Relaxed crystal structures

LaCo2As3 (I4/mmm), relaxed in r2SCAN+rVV10:
{"group": "I4/mmm", "cell": {"a": 3.893, "c": 30.676}, "sites": [["La", "4e", 0, 0, 0.1704], ["Co", "8g", 0, 0.5, 0.0813], ["As", "4d", 0, 0.5, 0.25], ["As", "4e", 0, 0, 0.0416], ["As", "4e", 0, 0, 0.3772]]}

LaCo2As3 (Cmcm), relaxed in r2SCAN+rVV10:
{"group": "Cmcm", "cell": {"a": 4.038, "b": 13.108, "c": 7.951}, "sites": [["La", "4c", 0, 0.7888, 0.25], ["Co", "4a", 0, 0, 0], ["Co", "4c", 0, 0.5151, 0.25], ["As", "4c", 0, 0.1034, 0.25], ["As", "8f", 0, 0.3904, 0.0247]]}

LaCo2As3 (Pbcm), relaxed in r2SCAN+rVV10:
{"group": "Pbcm", "cell": {"a": 12.927, "b": 5.71, "c": 5.617}, "sites": [["La", "4d", 0.2934, 0.0025, 0.25], ["Co", "4c", 0.9196, 0.25, 0], ["Co", "4c", 0.4953, 0.25, 0], ["As", "4d", 0.0536, 0.0953, 0.25], ["As", "4d", 0.1911, 0.498, 0.25], ["As", "4d", 0.4116, 0.5081, 0.25]]}

LaCo2As3 (Amm2), relaxed in r2SCAN+rVV10:
{"group": "Amm2", "cell": {"a": 3.912, "b": 4.512, "c": 12.049}, "sites": [["La", "2b", 0.5, 0, 0.307], ["Co", "2a", 0, 0, 0.9316], ["Co", "2b", 0.5, 0, 0.6117], ["As", "2a", 0, 0, 0.4992], ["As", "2b", 0.5, 0, 0.0407], ["As", "2a", 0, 0, 0.7329]]}

LaCo2As3 (Pbcm), relaxed in r2SCAN+rVV10:
{"group": "Pbcm", "cell": {"a": 11.959, "b": 5.943, "c": 5.82}, "sites": [["La", "4d", 0.3003, 0.0073, 0.25], ["Co", "4c", 0.915, 0.25, 0], ["Co", "4d", 0.41, 0.4987, 0.25], ["As", "4d", 0.0543, 0.0965, 0.25], ["As", "4d", 0.2125, 0.5216, 0.25], ["As", "4c", 0.5015, 0.25, 0]]}

LaCo2As3 (P-1), relaxed in r2SCAN+rVV10:
{"group": "P-1", "cell": {"a": 6.201, "b": 6.039, "c": 35.727, "alpha": 89.57, "beta": 88.71, "gamma": 89.55}, "sites": [["Co", "2i", 0.9193, 0.2072, 0.0198], ["Co", "2i", 0.4232, 0.7083, 0.0201], ["Co", "2i", 0.766, 0.7895, 0.0599], ["Co", "2i", 0.2622, 0.2888, 0.0595], ["Co", "2i", 0.6041, 0.2022, 0.0994], ["Co", "2i", 0.1081, 0.7058, 0.1006], ["Co", "2i", 0.4539, 0.7809, 0.1392], ["Co", "2i", 0.9421, 0.2847, 0.1402], ["Co", "2i", 0.2982, 0.2089, 0.1764], ["Co", "2i", 0.7979, 0.6908, 0.1755], ["Co", "2i", 0.1296, 0.7576, 0.2182], ["Co", "2i", 0.6634, 0.2786, 0.2172], ["As", "2i", 0.2796, 0.0819, 0.0034], ["As", "2i", 0.0635, 0.5816, 0.0364], ["As", "2i", 0.6215, 0.4144, 0.0432], ["As", "2i", 0.4032, 0.9139, 0.076], ["As", "2i", 0.966, 0.0788, 0.0837], ["As", "2i", 0.7455, 0.5723, 0.1148], ["As", "2i", 0.3067, 0.4136, 0.1228], ["As", "2i", 0.1042, 0.9086, 0.1578], ["As", "2i", 0.648, 0.0694, 0.1629], ["As", "2i", 0.4415, 0.5689, 0.1983], ["As", "2i", 1.0069, 0.4105, 0.2025], ["As", "2i", 0.7995, 0.9193, 0.2289], ["As", "2i", 0.0289, 0.7577, 0.2856], ["As", "2i", 0.5326, 0.2567, 0.2847], ["La", "2i", 0.5106, 0.7451, 0.2855], ["La", "2i", 0.034, 0.2556, 0.2834], ["La", "2i", 0.0122, 0.7551, 0.3709], ["La", "2i", 0.5167, 0.2527, 0.3699], ["As", "2i", 0.5143, 0.7535, 0.3711], ["As", "2i", 0.0172, 0.2559, 0.3699], ["As", "2i", 0.0054, 0.7517, 0.4568], ["As", "2i", 0.506, 0.2515, 0.4565], ["La", "2i", 0.5049, 0.7513, 0.457], ["La", "2i", 0.0055, 0.2515, 0.4565]]}

LaCo2As3 (Pbcm), relaxed in r2SCAN+rVV10:
{"group": "Pbcm", "cell": {"a": 12.908, "b": 5.684, "c": 11.334}, "sites": [["La", "4c", 0.7115, 0.25, 0], ["La", "4d", 0.2958, 0.2693, 0.75], ["Co", "8e", 0.085, 0.0341, 0.8666], ["Co", "8e", 0.4969, 0.5085, 0.8751], ["As", "4c", 0.9773, 0.25, 0], ["As", "4d", 0.8159, 0.2546, 0.75], ["As", "4c", 0.1948, 0.25, 0], ["As", "4d", 0.9468, 0.8895, 0.75], ["As", "4c", 0.4117, 0.25, 0], ["As", "4d", 0.588, 0.2647, 0.75]]}

LaCo2As3 (Pmmn), relaxed in r2SCAN+rVV10:
{"group": "Pmmn", "origin": 2, "cell": {"a": 4.261, "b": 3.951, "c": 12.489}, "sites": [["La", "2b", 0.25, 0.75, 0.7083], ["Co", "2a", 0.25, 0.25, 0.0944], ["Co", "2a", 0.25, 0.25, 0.5035], ["As", "2b", 0.25, 0.75, 0.9772], ["As", "2b", 0.25, 0.75, 0.1983], ["As", "2b", 0.25, 0.75, 0.4112]]}

LaCo2As3 (P21), relaxed in r2SCAN+rVV10:
{"group": "P2_1", "cell": {"a": 6.209, "b": 6.038, "c": 35.726, "beta": 89.49}, "sites": [["Co", "2a", 0.7492, 0.2141, -0.0003], ["Co", "2a", 0.5968, 0.7962, 0.0402], ["Co", "2a", 0.0927, 0.2964, 0.0401], ["Co", "2a", 0.4409, 0.2108, 0.0787], ["Co", "2a", 0.9457, 0.7115, 0.079], ["Co", "2a", 0.2851, 0.7851, 0.1202], ["Co", "2a", 0.7836, 0.2982, 0.1202], ["Co", "2a", 0.1306, 0.2094, 0.1598], ["Co", "2a", 0.6344, 0.7065, 0.1593], ["Co", "2a", 1.0064, 0.8043, 0.1928], ["Co", "2a", 0.5068, 0.2797, 0.1938], ["Co", "2a", 0.885, 0.1821, 0.2276], ["As", "2a", 0.8915, 0.5869, 0.016], ["As", "2a", 0.4516, 0.4224, 0.0231], ["As", "2a", 0.239, 0.9208, 0.0564], ["As", "2a", 0.7982, 0.0888, 0.0631], ["As", "2a", 0.5833, 0.585, 0.096], ["As", "2a", 0.1465, 0.4204, 0.1043], ["As", "2a", 0.9255, 0.9252, 0.134], ["As", "2a", 0.488, 0.076, 0.1407], ["As", "2a", 0.2932, 0.5778, 0.1787], ["As", "2a", 0.8552, 0.446, 0.186], ["As", "2a", 0.6611, 0.9082, 0.2161], ["As", "2a", 0.2193, 0.0716, 0.2196], ["As", "2a", 0.9913, 0.2395, 0.2895], ["As", "2a", 0.5089, 0.7328, 0.282], ["La", "2a", 0.5046, 0.2385, 0.2854], ["La", "2a", 0.0079, 0.7347, 0.2814], ["La", "2a", 0.0061, 0.2416, 0.3714], ["La", "2a", 0.5089, 0.7443, 0.3702], ["As", "2a", 0.5044, 0.2442, 0.371], ["As", "2a", 0.0093, 0.7417, 0.3691], ["As", "2a", 1.0007, 0.2417, 0.4576], ["As", "2a", 0.5029, 0.7425, 0.456], ["La", "2a", 0.502, 0.2425, 0.457], ["La", "2a", 0.0026, 0.7421, 0.4563]]}

LaCo2As3 (Pbcm), relaxed in r2SCAN+rVV10:
{"group": "Pbcm", "cell": {"a": 11.894, "b": 5.899, "c": 11.7}, "sites": [["La", "4c", 0.7049, 0.25, 0], ["La", "4d", 0.3015, 0.2712, 0.75], ["Co", "8e", 0.0899, 0.0351, 0.869], ["As", "8e", 0.5028, 0.502, 0.8747], ["As", "4c", 0.9768, 0.25, 0], ["As", "4d", 0.7912, 0.2826, 0.75], ["As", "4c", 0.2138, 0.25, 0], ["As", "4d", 0.9449, 0.8943, 0.75], ["Co", "4c", 0.4137, 0.25, 0], ["Co", "4d", 0.5928, 0.2499, 0.75]]}

LaCo2As3 (C2/c), relaxed in r2SCAN+rVV10:
{"group": "C2/c", "cell": {"a": 26.369, "b": 5.691, "c": 11.351, "beta": 102.44}, "sites": [["La", "8f", 0.1021, 0.0173, 0.176], ["La", "8f", 0.1057, 0.4983, 0.9278], ["Co", "4e", 0, 0.2577, 0.25], ["Co", "4e", 0, 0.7583, 0.25], ["Co", "8f", 0.0013, 0.2502, 0.0013], ["Co", "8f", 0.2073, 0.2155, 0.6123], ["Co", "8f", 0.2073, 0.2148, 0.8449], ["As", "8f", 0.0443, 0.0046, 0.3973], ["As", "8f", 0.0438, 0.491, 0.6471], ["As", "8f", 0.1525, 0.0012, 0.4511], ["As", "8f", 0.1576, 0.4955, 0.7037], ["As", "8f", 0.2234, 0.1397, 0.2366], ["As", "8f", 0.2385, 0.4997, 0.9941]]}
